Relaxed surfaces of Rb3KTe2Pd2O10 (Pmmn)

Miller indices refer to the conventional cell with roughly a = 6.0 Å, b = 7.7 Å, c = 12.0 Å. A slab's termination, or an adsorbate's site, needn't be the most stable one. Unless it was free, the lattice is the bulk crystal's, which may come from another functional.

A (001) slab (2 K, 20 O, 4 Pd, 6 Rb and 4 Te atoms), relaxed in r2SCAN:
36
Lattice="5.9952 0 0 0 7.6945 0 0 0 27.395" pbc="T T F"
Rb 4.496 1.924 8.095
Rb 4.496 5.771 8.39
O 0.045 0.203 9.461
O 2.952 0.203 9.461
O 0.045 3.644 9.461
O 2.952 3.644 9.461
O 1.499 5.771 10.277
Te 1.499 3.848 10.718
Te 1.499 7.693 10.718
Pd 4.496 0.02 10.779
Pd 4.496 3.827 10.779
O 1.499 1.924 11.17
O 0.088 4.047 12.04
O 2.909 4.047 12.04
O 0.088 7.494 12.04
O 2.909 7.494 12.04
Rb 4.496 1.924 13.4
K 4.496 5.771 13.459
K 1.499 1.924 13.936
Rb 1.499 5.771 13.995
O 3.086 0.2 15.355
O 5.907 0.2 15.355
O 3.086 3.647 15.355
O 5.907 3.647 15.355
O 4.496 5.771 16.225
Pd 1.499 3.867 16.616
Pd 1.499 7.675 16.616
Te 4.496 0.001 16.677
Te 4.496 3.846 16.677
O 4.496 1.924 17.118
O 3.043 4.05 17.934
O 5.95 4.05 17.934
O 3.043 7.492 17.934
O 5.95 7.492 17.934
Rb 1.499 1.924 19.005
Rb 1.499 5.771 19.3

A (110) slab (6 K, 60 O, 12 Pd, 18 Rb and 12 Te atoms), relaxed in r2SCAN with the first 40 atoms held:
108
Lattice="9.7543 0 0 0 11.9812 0 0 0 30.0846" pbc="T T F"
Pd 0.275 3.031 12.679
Te 5.148 3.041 12.676
Te 0.271 8.941 12.676
Pd 5.152 8.95 12.679
O 4.114 4.33 13.682
O 8.991 7.652 13.682
O 8.905 1.741 13.806
O 4.028 10.241 13.806
Rb 1.789 0.391 13.859
O 4.427 1.741 13.912
O 6.666 3.486 13.859
K 1.789 5.717 13.859
K 6.666 6.264 13.859
O 1.789 8.495 13.859
O 9.304 10.241 13.912
Rb 6.666 11.591 13.859
O 9.218 4.33 14.036
O 4.341 7.652 14.036
Pd 3.303 3.031 15.039
Te 8.184 3.041 15.041
Te 3.306 8.941 15.041
Pd 8.18 8.95 15.039
O 7.162 1.741 16.043
O 2.285 10.241 16.043
Rb 4.823 0.243 16.223
O 9.701 2.624 16.223
O 2.186 4.33 16.156
Rb 4.823 5.652 16.223
Rb 9.701 6.329 16.223
O 7.063 7.652 16.156
O 4.823 9.357 16.223
Rb 9.701 11.738 16.223
O 7.461 4.33 16.291
O 2.584 7.652 16.291
O 2.485 1.741 16.404
O 7.362 10.241 16.404
Te 1.463 3.041 17.405
Pd 6.344 3.031 17.408
Te 6.341 8.941 17.405
Pd 1.467 8.95 17.408
Rb 8.914 0.915 8.074
Rb 4.037 11.066 8.074
K 0.874 5.514 8.155
K 5.751 6.467 8.155
O 5.996 3.963 8.451
O 1.119 8.018 8.451
Pd 4.392 2.8 8.604
Pd 9.269 9.181 8.604
O 5.836 1.407 8.668
O 0.959 10.574 8.668
O 2.846 1.63 9.106
O 0.468 3.147 9.137
O 5.345 8.834 9.137
O 7.723 10.351 9.106
O 3.03 4.232 9.152
O 7.907 7.749 9.152
Pd 6.259 2.816 10.034
Pd 1.382 9.165 10.034
Te 1.965 2.978 10.235
Te 6.843 9.003 10.235
Rb 8.575 5.731 11.19
Rb 3.697 6.25 11.19
Rb 8.655 0.093 11.299
Rb 3.778 11.888 11.299
O 1.125 1.709 11.433
O 3.652 2.717 11.443
O 5.959 4.29 11.434
O 1.082 7.691 11.434
O 8.53 9.264 11.443
O 6.002 10.272 11.433
O 1.341 4.305 11.525
O 6.218 7.676 11.525
O 6.169 1.693 11.723
O 1.292 10.289 11.723
O 3.01 3.484 18.491
O 0.458 4.326 18.464
O 5.335 7.655 18.464
O 7.888 8.497 18.491
Rb 7.812 0.279 18.636
O 5.346 1.787 18.634
K 7.846 5.754 18.644
K 2.969 6.227 18.644
O 0.469 10.194 18.634
Rb 2.935 11.702 18.636
O 0.755 1.744 18.673
O 5.633 10.237 18.673
O 5.612 4.27 18.811
O 0.735 7.712 18.811
Pd 9.452 3.026 19.766
Te 4.364 3.073 19.791
Te 9.241 8.908 19.791
Pd 4.575 8.955 19.766
O 3.6 1.628 20.648
O 8.477 10.354 20.648
O 3.84 4.5 20.839
O 8.717 7.481 20.839
O 8.378 4.356 20.985
O 3.5 7.625 20.985
O 8.572 1.692 21.133
O 3.695 10.289 21.133
Rb 1.016 0.102 21.228
Rb 1.111 5.744 21.171
Rb 5.988 6.238 21.171
Rb 5.893 11.879 21.228
O 5.99 2.81 21.636
O 1.113 9.171 21.636
Te 7.729 3.031 22.154
Te 2.852 8.95 22.154

A (021) slab (6 K, 60 O, 12 Pd, 18 Rb and 12 Te atoms), relaxed in r2SCAN with the first 40 atoms held:
108
Lattice="5.9952 0 0 0 25.1675 0 0 0 26.7216" pbc="T T F"
Rb 4.496 8.967 11.426
K 4.496 21.489 11.446
K 1.499 8.384 11.613
Rb 1.499 20.906 11.633
O 0.081 13.221 11.881
O 2.917 13.221 11.881
O 0.081 0.753 12.242
O 2.917 0.753 12.242
O 4.496 18.843 12.295
Te 1.499 12.041 12.459
Pd 4.496 12.052 12.46
Te 1.499 24.625 12.458
Pd 4.496 24.633 12.452
O 4.496 5.439 12.558
O 0.069 23.337 12.664
O 2.928 23.337 12.664
O 0.069 10.874 13.042
O 2.928 10.874 13.042
Rb 1.499 3.312 13.241
Rb 1.499 15.756 13.286
Rb 4.496 2.709 13.435
Rb 4.496 15.152 13.48
O 3.067 7.59 13.68
O 5.926 7.59 13.68
O 3.067 20.295 14.057
O 5.926 20.295 14.057
O 1.499 13.025 14.163
Pd 1.499 6.413 14.262
Te 4.496 6.424 14.262
Pd 1.499 19 14.27
Te 4.496 19.008 14.263
O 1.499 24.789 14.427
O 3.078 17.712 14.479
O 5.914 17.712 14.479
O 3.078 5.244 14.841
O 5.914 5.244 14.841
K 4.496 10.081 15.109
Rb 4.496 22.727 15.089
Rb 1.499 9.498 15.296
K 1.499 22.144 15.276
O 0.078 24.803 8.023
O 2.92 24.803 8.023
Rb 1.499 7.347 8.115
K 1.499 20.053 8.211
Pd 4.496 23.575 8.438
Rb 1.499 3.152 8.513
O 0.112 9.892 8.505
O 2.885 9.892 8.505
Pd 4.496 11.155 8.472
O 0.105 12.437 8.476
O 2.892 12.437 8.476
O 4.496 4.806 8.688
Rb 1.499 15.592 8.659
Te 1.499 11.181 8.846
O 4.496 16.969 8.829
Te 1.499 23.752 8.759
O 0.126 22.399 8.885
O 2.871 22.399 8.885
Rb 4.496 1.543 9.93
Rb 4.496 14.327 9.907
O 3.043 19.086 10.08
O 5.949 19.086 10.08
O 3.061 6.586 10.421
O 5.932 6.586 10.421
Te 4.496 5.244 10.499
Te 4.496 17.834 10.484
O 1.499 24.48 10.455
Pd 1.499 5.307 10.712
O 1.499 10.962 10.713
Pd 1.499 17.898 10.683
O 3.033 3.978 10.871
O 5.96 3.978 10.871
O 3.063 16.687 11.17
O 5.93 16.687 11.17
O 0.065 1.778 15.552
O 2.933 1.778 15.552
O 0.035 14.487 15.851
O 2.962 14.487 15.851
Pd 4.496 0.567 16.038
O 4.496 7.503 16.008
Pd 4.496 13.158 16.01
Te 1.499 0.631 16.238
Te 1.499 13.221 16.222
O 0.063 11.879 16.3
O 2.934 11.879 16.3
O 4.496 19.152 16.267
O 0.046 24.546 16.642
O 2.952 24.546 16.642
Rb 1.499 4.138 16.814
Rb 1.499 16.922 16.792
O 3.124 21.234 17.836
O 5.869 21.234 17.836
O 1.499 1.496 17.893
Te 4.496 7.284 17.876
O 1.499 13.659 18.034
Te 4.496 19.881 17.962
Rb 4.496 2.873 18.062
O 3.103 6.028 18.246
O 5.89 6.028 18.246
Pd 1.499 7.309 18.249
O 3.11 8.573 18.216
O 5.883 8.573 18.216
Rb 4.496 15.313 18.209
Pd 1.499 20.058 18.283
K 4.496 23.58 18.51
Rb 4.496 11.118 18.606
O 3.075 18.83 18.699
O 5.918 18.83 18.699

A (011) slab (4 K, 40 O, 8 Pd, 12 Rb and 8 Te atoms), relaxed in r2SCAN with the first 30 atoms held:
72
Lattice="5.9952 0 0 0 14.2392 0 0 0 28.4479" pbc="T T F"
O 3.067 12.066 12.051
O 5.926 12.066 12.051
Rb 4.496 0.442 12.422
Rb 1.499 7.481 12.474
Te 1.499 3.679 12.63
Pd 4.496 3.689 12.628
Pd 1.499 10.868 12.59
Te 4.496 10.874 12.581
Rb 4.496 6.948 12.816
K 1.499 14.165 12.753
O 3.078 9.678 13.123
O 5.914 9.678 13.123
O 0.069 2.701 13.493
O 2.928 2.701 13.493
O 1.499 5.068 14.024
O 4.496 11.564 14.424
O 3.067 13.931 14.955
O 5.926 13.931 14.955
O 0.081 6.954 15.325
O 2.917 6.954 15.325
Rb 1.499 9.684 15.631
K 4.496 2.466 15.695
Pd 1.499 12.943 15.82
Te 4.496 12.953 15.818
Te 1.499 5.757 15.867
Pd 4.496 5.763 15.858
Rb 1.499 1.951 16.026
Rb 4.496 9.151 15.974
O 0.069 4.566 16.397
O 2.928 4.566 16.397
Rb 1.499 7.98 6.725
O 4.496 7.626 7.793
O 3.03 9.888 8.578
O 5.963 9.888 8.578
O 0.082 2.722 8.675
O 2.915 2.722 8.675
Pd 4.496 1.514 9.082
K 4.496 12.212 9.083
Rb 4.496 5.204 9.326
Te 4.496 8.773 9.265
Te 1.499 1.693 9.423
O 0.113 0.325 9.513
O 2.884 0.325 9.513
Pd 1.499 8.881 9.501
Rb 1.499 11.978 9.673
O 3.093 7.845 10.241
O 5.9 7.845 10.241
O 4.496 10.241 10.766
O 1.499 2.1 11.25
O 0.077 4.58 11.714
O 2.921 4.58 11.714
O 3.074 12.052 16.734
O 5.918 12.052 16.734
O 4.496 0.292 17.198
O 1.499 6.391 17.682
O 0.096 8.787 18.207
O 2.902 8.787 18.207
Rb 4.496 4.653 18.775
O 3.111 2.068 18.935
O 5.882 2.068 18.935
Pd 4.496 7.751 18.947
Te 4.496 0.7 19.025
Rb 1.499 11.427 19.122
Te 1.499 7.859 19.183
Pd 1.499 0.878 19.366
K 1.499 4.42 19.365
O 3.08 13.91 19.773
O 5.913 13.91 19.773
O 0.032 6.743 19.87
O 2.966 6.743 19.87
O 1.499 9.006 20.655
Rb 4.496 8.651 21.723

A (111) slab (6 K, 60 O, 12 Pd, 18 Rb and 12 Te atoms), relaxed in r2SCAN with the first 36 atoms held:
108
Lattice="9.7543 0 0 3.6847 12.8808 0 0 0 28.5493" pbc="T T F"
O 10.097 5.204 12.349
O 5.619 5.165 12.448
O 11.94 11.724 12.365
O 7.461 11.675 12.49
Rb 1.139 0.048 12.913
Rb 2.981 6.44 12.894
Te 9.376 3.541 13.021
Pd 4.495 3.551 13.022
Pd 6.344 10.056 13.053
Te 11.218 10.066 13.054
Rb 6.016 0.678 13.162
Rb 7.858 7.167 13.181
O 3.378 1.933 13.585
O 5.22 8.442 13.627
O 8.654 1.884 13.71
O 10.496 8.403 13.726
O 1.139 3.494 14.273
O 2.981 10.046 14.317
O 8.354 4.383 14.43
O 10.183 10.896 14.463
O 3.678 4.25 14.766
O 5.533 10.766 14.791
Rb 6.016 5.709 15.148
K 7.858 12.121 15.136
Te 2.656 2.673 15.22
Pd 7.537 2.681 15.226
Pd 9.372 9.19 15.248
Rb 10.893 6.162 15.326
Te 4.499 9.198 15.254
K 12.735 12.631 15.337
O 1.621 1.105 15.682
O 3.477 7.621 15.708
O 6.726 0.975 16.011
O 8.555 7.488 16.044
O 4.174 1.825 16.156
O 6.016 8.377 16.2
O 8.979 6.861 7.941
Rb 6.674 8.475 8.042
O 7.249 0.441 8.065
O 3.966 7.14 8.15
O 2.167 0.753 8.234
Rb 4.842 2.019 8.17
Rb 11.681 8.904 8.168
Rb 9.767 2.405 8.301
Te 3.406 5.404 8.618
Pd 8.07 5.445 8.667
Te 5.254 11.903 8.659
Pd 9.941 11.928 8.714
O 7.086 3.736 9.198
O 8.859 10.263 9.206
O 2.441 3.641 9.339
O 4.217 10.155 9.29
O 4.845 5.186 9.861
O 3.987 12.603 9.932
O 2.21 6.096 9.957
O 6.582 11.695 10.026
O 7.345 5.999 10.428
O 9.138 12.535 10.421
Rb 9.767 7.59 10.597
K 7.916 1.091 10.655
K 2.987 1.516 10.829
Pd 1.382 4.416 10.765
Rb 4.857 7.94 10.804
Pd 3.183 10.921 10.756
Te 6.353 4.375 10.862
Te 8.176 10.898 10.893
O 5.299 2.827 11.273
O 7.179 9.323 11.325
O 10.361 2.705 11.587
O 12.201 9.218 11.628
O 7.836 3.553 11.786
O 9.701 10.136 11.793
O 6.393 3.504 16.695
O 8.233 10.02 16.71
O 1.972 3.439 16.833
O 3.814 9.939 16.878
Pd 0.904 1.832 17.444
Te 5.685 1.867 17.368
Te 7.524 8.385 17.397
Pd 2.78 8.304 17.499
Rb 8.964 4.716 17.669
Rb 10.831 11.154 17.683
Rb 3.886 5.154 17.848
Rb 5.779 11.659 17.863
O 9.504 0.333 18.049
O 5.061 0.2 18.15
O 11.365 6.798 18.089
O 6.881 6.715 18.183
O 7.218 1.981 18.698
O 9.073 8.486 18.707
O 4.663 2.643 18.812
O 6.501 9.159 18.838
O 9.998 2.511 19.149
O 11.869 8.953 19.222
Pd 5.645 7.492 19.543
Pd 3.948 0.951 19.611
Te 8.654 1.154 19.623
Te 10.487 7.622 19.642
O 9.86 5.968 20.146
O 11.756 12.377 20.152
O 4.722 6.166 20.386
Rb 6.592 4.105 20.549
O 6.819 12.475 20.505
K 8.217 10.236 20.639
O 8.491 2.061 21.221
O 10.259 8.532 21.235
Rb 10.787 3.763 21.376
K 12.316 10.248 21.365

A (221) slab (10 K, 100 O, 20 Pd, 30 Rb and 20 Te atoms), relaxed in r2SCAN with the first 63 atoms held:
180
Lattice="9.7543 0 0 3.6847 24.4246 0 0 0 27.5665" pbc="T T F"
O 11.146 15.074 11.749
O 9.218 2.84 11.857
Rb 8.508 16.384 11.94
K 1.789 4.235 11.952
K 6.666 4.772 12.058
Rb 3.631 17.048 12.071
O 8.991 6.167 12.154
O 10.748 18.359 12.261
O 6.269 18.333 12.393
O 4.341 6.099 12.5
O 1.789 6.961 12.49
Pd 3.303 1.372 12.59
Te 8.184 1.381 12.594
Te 5.148 13.593 12.594
Pd 10.029 13.583 12.595
O 8.508 20.018 12.657
O 5.969 20.921 12.651
O 4.028 8.684 12.776
O 9.304 8.663 12.88
O 11.047 20.851 13.005
Rb 6.666 9.998 13.09
Rb 3.631 22.355 13.118
Rb 1.789 10.764 13.241
Rb 8.508 22.832 13.212
O 10.847 24.336 13.325
O 8.905 12.099 13.45
O 4.427 12.078 13.554
O 9.701 0.743 13.673
Te 3.306 7.169 13.737
Pd 8.18 7.179 13.736
Pd 5.152 19.39 13.741
Te 10.025 19.381 13.736
O 6.17 24.266 13.679
O 6.666 13.801 13.84
O 4.114 14.663 13.83
O 2.186 2.429 13.938
O 7.461 2.403 14.069
O 9.218 14.594 14.177
Rb 4.823 3.714 14.26
K 11.543 15.99 14.272
Rb 9.701 4.378 14.391
K 6.666 16.527 14.378
O 8.991 17.922 14.473
O 7.063 5.688 14.581
O 2.584 5.662 14.712
O 4.341 17.854 14.82
O 11.543 18.716 14.81
Te 1.463 0.923 14.914
Pd 6.344 0.913 14.914
Pd 3.303 13.126 14.909
Te 8.184 13.135 14.914
O 4.823 7.348 14.977
O 2.285 8.25 14.971
O 4.028 20.438 15.096
O 9.304 20.417 15.2
O 7.362 8.18 15.325
Rb 9.701 9.685 15.438
Rb 6.666 21.752 15.409
Rb 4.823 10.162 15.532
O 7.162 11.666 15.645
Rb 11.543 22.519 15.561
O 8.905 23.853 15.77
O 4.427 23.833 15.874
Rb 12.034 23.076 7.581
Rb 5.292 11.64 8.025
Te 8.645 14.587 8.001
Rb 10.534 11.016 8.098
Rb 7.564 23.374 8.067
O 3.135 9.426 8.229
O 9.799 21.613 8.18
O 7.531 9.968 8.356
O 9.175 1.003 8.546
Pd 7.533 1.996 8.627
O 4.872 22.047 8.552
O 7.849 13.021 8.671
O 2.637 12.906 8.868
O 3.696 1.661 9.01
O 10.144 14.813 9.037
O 7.443 15.633 8.997
O 6.223 0.57 9.101
Rb 3.472 4.581 9.064
Te 7.027 8.308 9.064
Te 4.114 20.408 9.106
O 6.055 3.151 9.239
Pd 2.164 8.194 9.188
Pd 8.922 20.378 9.223
Rb 8.469 5.187 9.296
K 5.216 16.945 9.339
O 0.843 3.513 9.548
O 2.994 15.618 9.665
K 10.689 17.353 9.676
O 1.08 6.665 9.958
O 2.962 18.861 9.987
Pd 9.748 1.991 10.063
O 6.137 6.612 10.139
O 5.59 19.601 10.052
Te 5.08 1.737 10.233
O 8.586 8.19 10.204
Pd 6.795 14.041 10.195
O 8.125 18.818 10.223
Te 2.221 14.054 10.26
O 5.898 9.155 10.354
O 12.915 21.329 10.507
O 7.716 21.368 10.457
O 11.05 9.127 10.726
Rb 3.684 10.719 10.701
Rb 8.545 11.13 10.75
Rb 10.544 22.876 10.748
Rb 5.461 23.626 10.724
O 10.799 12.659 11.008
O 8.916 0.372 11.141
O 4.41 0.27 11.292
O 6.174 12.527 11.34
Pd 5.065 7.619 11.378
O 3.659 13.394 11.358
Te 7.023 19.83 11.447
Pd 11.836 19.862 11.403
O 6.64 1.989 11.537
O 4.123 2.887 11.484
Te 10.055 7.611 11.452
O 5.846 15.101 11.584
Te 6.329 6.726 16.012
O 2.545 11.677 16.037
O 9.675 12.466 16.003
Te 3.28 18.957 16.023
O 0.409 2.004 16.133
Pd 1.536 6.719 16.112
Pd 8.283 18.926 16.088
O 2.986 1.1 16.158
O 2.218 14.169 16.212
O 7.478 14.128 16.427
O 5.56 1.939 16.479
Rb 9.611 15.995 16.601
K 7.914 3.252 16.84
O 5.338 5.215 16.752
Rb 4.788 15.43 16.835
O 7.194 17.504 16.93
K 2.877 3.623 17.029
O 7.874 6.011 17.031
O 12.289 17.472 17.064
O 11.95 20.037 17.191
Te 4.611 0.437 17.288
O 0.835 5.256 17.26
Pd 6.534 12.603 17.293
Te 11.133 12.719 17.257
O 10.176 7.708 17.419
O 4.735 19.139 17.403
Pd 0.318 0.522 17.527
O 5.657 7.642 17.561
O 7.519 19.884 17.605
Rb 2.793 9.08 18.047
O 7.136 23.463 17.997
Pd 10.906 18.555 18.072
O 5.369 11.1 18.236
O 10.79 11.166 18.192
Te 9.241 6.205 18.326
Te 6.29 18.548 18.349
O 5.994 0.015 18.444
Pd 4.777 6.057 18.448
O 10.328 13.969 18.357
Rb 8.222 9.808 18.584
O 3.254 13.163 18.561
O 3.702 1.524 18.694
O 4.3 23.499 18.807
Pd 2.162 0.288 18.884
O 5.977 13.551 19.07
O 5.767 16.94 19.077
O 9.938 17.342 19.063
O 0.676 1.599 19.157
O 8.848 4.609 19.17
K 7.95 15.309 19.222
K 12.075 15.708 19.211
Rb 3.794 20.988 19.39
Rb 8.465 21.625 19.424
O 3.948 4.789 19.474
Te 4.621 12.315 19.47
Rb 6.055 2.834 19.596
O 8.82 7.365 19.669
O 6.155 19.629 19.826
Rb 1.481 3.807 20.299

A (221) slab (10 K, 100 O, 20 Pd, 30 Rb and 20 Te atoms), relaxed in r2SCAN with the first 63 atoms held:
180
Lattice="9.7543 0 0 3.6847 24.4246 0 0 0 27.5665" pbc="T T F"
O 11.146 15.074 11.749
O 9.218 2.84 11.857
Rb 8.508 16.384 11.94
K 1.789 4.235 11.952
K 6.666 4.772 12.058
Rb 3.631 17.048 12.071
O 8.991 6.167 12.154
O 10.748 18.359 12.261
O 6.269 18.333 12.393
O 4.341 6.099 12.5
O 1.789 6.961 12.49
Pd 3.303 1.372 12.59
Te 8.184 1.381 12.594
Te 5.148 13.593 12.594
Pd 10.029 13.583 12.595
O 8.508 20.018 12.657
O 5.969 20.921 12.651
O 4.028 8.684 12.776
O 9.304 8.663 12.88
O 11.047 20.851 13.005
Rb 6.666 9.998 13.09
Rb 3.631 22.355 13.118
Rb 1.789 10.764 13.241
Rb 8.508 22.832 13.212
O 10.847 24.336 13.325
O 8.905 12.099 13.45
O 4.427 12.078 13.554
O 9.701 0.743 13.673
Te 3.306 7.169 13.737
Pd 8.18 7.179 13.736
Pd 5.152 19.39 13.741
Te 10.025 19.381 13.736
O 6.17 24.266 13.679
O 6.666 13.801 13.84
O 4.114 14.663 13.83
O 2.186 2.429 13.938
O 7.461 2.403 14.069
O 9.218 14.594 14.177
Rb 4.823 3.714 14.26
K 11.543 15.99 14.272
Rb 9.701 4.378 14.391
K 6.666 16.527 14.378
O 8.991 17.922 14.473
O 7.063 5.688 14.581
O 2.584 5.662 14.712
O 4.341 17.854 14.82
O 11.543 18.716 14.81
Te 1.463 0.923 14.914
Pd 6.344 0.913 14.914
Pd 3.303 13.126 14.909
Te 8.184 13.135 14.914
O 4.823 7.348 14.977
O 2.285 8.25 14.971
O 4.028 20.438 15.096
O 9.304 20.417 15.2
O 7.362 8.18 15.325
Rb 9.701 9.685 15.438
Rb 6.666 21.752 15.409
Rb 4.823 10.162 15.532
O 7.162 11.666 15.645
Rb 11.543 22.519 15.561
O 8.905 23.853 15.77
O 4.427 23.833 15.874
Rb 12.033 23.084 7.572
Rb 5.292 11.625 8.017
Te 8.65 14.58 8.006
Rb 10.535 11.002 8.094
Rb 7.567 23.362 8.059
O 3.136 9.421 8.23
O 9.802 21.601 8.177
O 7.532 9.962 8.352
O 9.19 1.005 8.509
O 4.873 22.042 8.549
Pd 7.537 1.985 8.627
O 7.85 13.014 8.672
O 2.63 12.903 8.869
O 3.687 1.636 9.019
Rb 3.43 4.518 9.009
O 7.44 15.627 8.991
O 6.219 0.556 9.103
Te 7.029 8.304 9.069
O 10.14 14.812 9.055
Te 4.113 20.408 9.108
O 6.042 3.143 9.236
Pd 2.164 8.188 9.188
Pd 8.922 20.37 9.221
Rb 8.465 5.17 9.293
K 5.219 16.947 9.341
O 0.831 3.503 9.517
O 2.994 15.616 9.664
K 10.688 17.356 9.675
O 1.078 6.663 9.958
O 2.961 18.858 9.989
Pd 9.732 1.983 10.059
O 6.15 6.618 10.147
O 5.585 19.603 10.058
Te 5.085 1.729 10.228
O 8.59 8.197 10.204
Pd 6.795 14.038 10.194
O 8.121 18.812 10.224
Te 2.219 14.054 10.258
O 5.901 9.158 10.355
O 12.913 21.329 10.507
O 7.717 21.365 10.454
O 11.053 9.125 10.726
Rb 3.684 10.716 10.7
Rb 8.545 11.127 10.747
Rb 10.541 22.87 10.744
Rb 5.454 23.645 10.705
O 10.799 12.659 11.012
O 8.903 0.368 11.137
O 4.411 0.27 11.303
O 6.175 12.526 11.342
Pd 5.069 7.621 11.381
O 3.658 13.393 11.358
Te 7.023 19.83 11.447
Pd 11.836 19.862 11.403
O 6.634 1.987 11.542
O 4.114 2.877 11.482
Te 10.055 7.61 11.451
O 5.845 15.099 11.582
Te 6.329 6.725 16.012
O 2.546 11.678 16.035
O 9.677 12.466 16.001
Te 3.28 18.957 16.023
O 2.994 1.096 16.145
O 0.416 2.008 16.128
Pd 1.537 6.718 16.111
Pd 8.282 18.924 16.087
O 2.218 14.168 16.21
O 7.479 14.128 16.426
O 5.562 1.935 16.472
Rb 9.611 15.999 16.604
K 7.925 3.237 16.848
O 5.337 5.216 16.753
Rb 4.788 15.434 16.836
O 7.192 17.499 16.931
K 2.872 3.61 17.036
O 7.874 6.008 17.032
O 12.29 17.471 17.063
O 11.952 20.036 17.194
Te 4.612 0.434 17.294
O 0.838 5.255 17.26
Pd 6.533 12.604 17.292
Te 11.133 12.719 17.258
O 10.175 7.706 17.412
O 4.736 19.138 17.402
Pd 0.305 0.52 17.526
O 5.66 7.644 17.562
O 7.518 19.882 17.603
O 7.14 23.459 17.995
Rb 2.792 9.076 18.051
Pd 10.913 18.552 18.079
O 5.369 11.1 18.235
O 10.79 11.165 18.188
Te 9.243 6.201 18.324
Te 6.29 18.545 18.348
O 6.008 0.014 18.435
Pd 4.777 6.059 18.45
O 10.329 13.969 18.357
Rb 8.213 9.797 18.578
O 3.252 13.161 18.558
O 3.714 1.529 18.687
O 4.301 23.505 18.812
Pd 2.172 0.281 18.905
O 0.697 1.607 19.137
O 5.974 13.553 19.067
O 5.763 16.937 19.076
O 9.944 17.338 19.07
O 8.853 4.606 19.172
K 7.949 15.315 19.224
K 12.079 15.709 19.215
Rb 3.799 20.988 19.389
Rb 8.473 21.627 19.418
O 3.947 4.794 19.479
Te 4.621 12.316 19.469
Rb 6.045 2.834 19.596
O 8.831 7.363 19.669
O 6.158 19.624 19.826
Rb 1.488 3.813 20.307

A (010) slab (4 K, 40 O, 8 Pd, 12 Rb and 8 Te atoms), relaxed in r2SCAN with the first 32 atoms held:
72
Lattice="5.9952 0 0 0 11.9812 0 0 0 31.6691" pbc="T T F"
O 3.078 1.741 12.177
O 5.914 1.741 12.177
O 0.069 7.652 12.186
O 2.928 7.652 12.186
Rb 1.499 0.243 13.911
O 4.496 3.486 13.911
Rb 1.499 5.652 13.911
K 4.496 6.264 13.911
O 1.499 9.357 13.911
Rb 4.496 11.591 13.911
O 3.078 1.741 15.644
O 5.914 1.741 15.644
O 0.069 7.652 15.636
O 2.928 7.652 15.636
Pd 1.499 3.031 15.839
Te 4.496 3.041 15.835
Te 1.499 8.941 15.834
Pd 4.496 8.95 15.83
O 3.067 4.33 16.033
O 5.926 4.33 16.033
O 0.081 10.241 16.025
O 2.917 10.241 16.025
Rb 1.499 0.391 17.758
O 4.496 2.624 17.758
K 1.499 5.717 17.758
Rb 4.496 6.329 17.758
O 1.499 8.495 17.758
Rb 4.496 11.738 17.758
O 3.067 4.33 19.484
O 5.926 4.33 19.484
O 0.081 10.241 19.492
O 2.917 10.241 19.492
O 3.071 2.443 7.615
O 5.921 2.443 7.615
Pd 1.499 3.678 7.996
Te 4.496 3.483 8.361
O 3.128 4.833 8.471
O 5.865 4.833 8.471
Rb 4.496 7.319 9.399
Rb 1.499 0.961 9.633
O 4.496 2.579 10.02
O 1.499 8.691 10.057
Rb 4.496 11.594 10.165
K 1.499 5.95 10.382
O 3.068 4.301 11.769
O 5.925 4.301 11.769
Te 1.499 8.965 11.91
O 0.049 10.279 11.875
O 2.948 10.279 11.875
Pd 1.499 3.022 11.989
Te 4.496 3.05 12.05
Pd 4.496 8.956 12.082
Pd 1.499 3.025 19.587
Te 1.499 8.931 19.619
Pd 4.496 8.959 19.68
O 3.047 1.702 19.794
O 5.946 1.702 19.794
Te 4.496 3.016 19.759
O 0.07 7.681 19.9
O 2.927 7.681 19.9
K 4.496 6.031 21.287
Rb 1.499 0.387 21.505
O 4.496 3.291 21.612
O 1.499 9.402 21.649
Rb 4.496 11.021 22.036
Rb 1.499 4.662 22.27
O 0.13 7.148 23.198
O 2.867 7.148 23.198
Te 1.499 8.498 23.308
Pd 4.496 8.303 23.673
O 0.074 9.538 24.054
O 2.924 9.538 24.054
